Relaxed crystal structures

Ba2Ni2Zn (R-3m), relaxed in r2SCAN+rVV10:
{"group": "R-3m", "cell": {"a": 4.219, "c": 27.405}, "sites": [["Ba", "6c", 0, 0, 0.4259], ["Ni", "6c", 0, 0, 0.3215], ["Zn", "3a", 0, 0, 0]]}

CaNi3 (R-3m), relaxed in r2SCAN+rVV10:
{"group": "R-3m", "cell": {"a": 4.928, "c": 23.959}, "sites": [["Ca", "3a", 0, 0, 0], ["Ca", "6c", 0, 0, 0.1402], ["Ni", "3b", 0, 0, 0.5], ["Ni", "6c", 0, 0, 0.3323], ["Ni", "18h", 0.1655, 0.8345, 0.4138]]}

MgNi2 (P63/mmc), relaxed in r2SCAN+rVV10:
{"group": "P6_3/mmc", "cell": {"a": 4.744, "c": 15.6}, "sites": [["Mg", "4e", 0, 0, 0.0929], ["Mg", "4f", "1/3", "2/3", 0.1558], ["Ni", "4f", "1/3", "2/3", 0.6254], ["Ni", "6g", 0.5, 0, 0], ["Ni", "6h", 0.8359, 0.6718, 0.25]]}

NiPt (P4/mmm), relaxed in r2SCAN+rVV10:
{"group": "P4/mmm", "cell": {"a": 2.7, "c": 3.557}, "sites": [["Ni", "1a", 0, 0, 0], ["Pt", "1d", 0.5, 0.5, 0.5]]}

Ca3Mg2Ni13 (R-3m), relaxed in r2SCAN+rVV10:
{"group": "R-3m", "cell": {"a": 4.874, "c": 35.704}, "sites": [["Ca", "3a", 0, 0, 0], ["Ca", "6c", 0, 0, 0.4572], ["Mg", "6c", 0, 0, 0.0917], ["Ni", "6c", 0, 0, 0.2229], ["Ni", "6c", 0, 0, 0.3341], ["Ni", "9d", 0.5, 0, 0.5], ["Ni", "18h", 0.1655, 0.8345, 0.279]]}

CaNi5 (P6/mmm), relaxed in r2SCAN+rVV10:
{"group": "P6/mmm", "cell": {"a": 4.863, "c": 3.876}, "sites": [["Ca", "1a", 0, 0, 0], ["Ni", "2c", "1/3", "2/3", 0], ["Ni", "3g", 0.5, 0, 0.5]]}
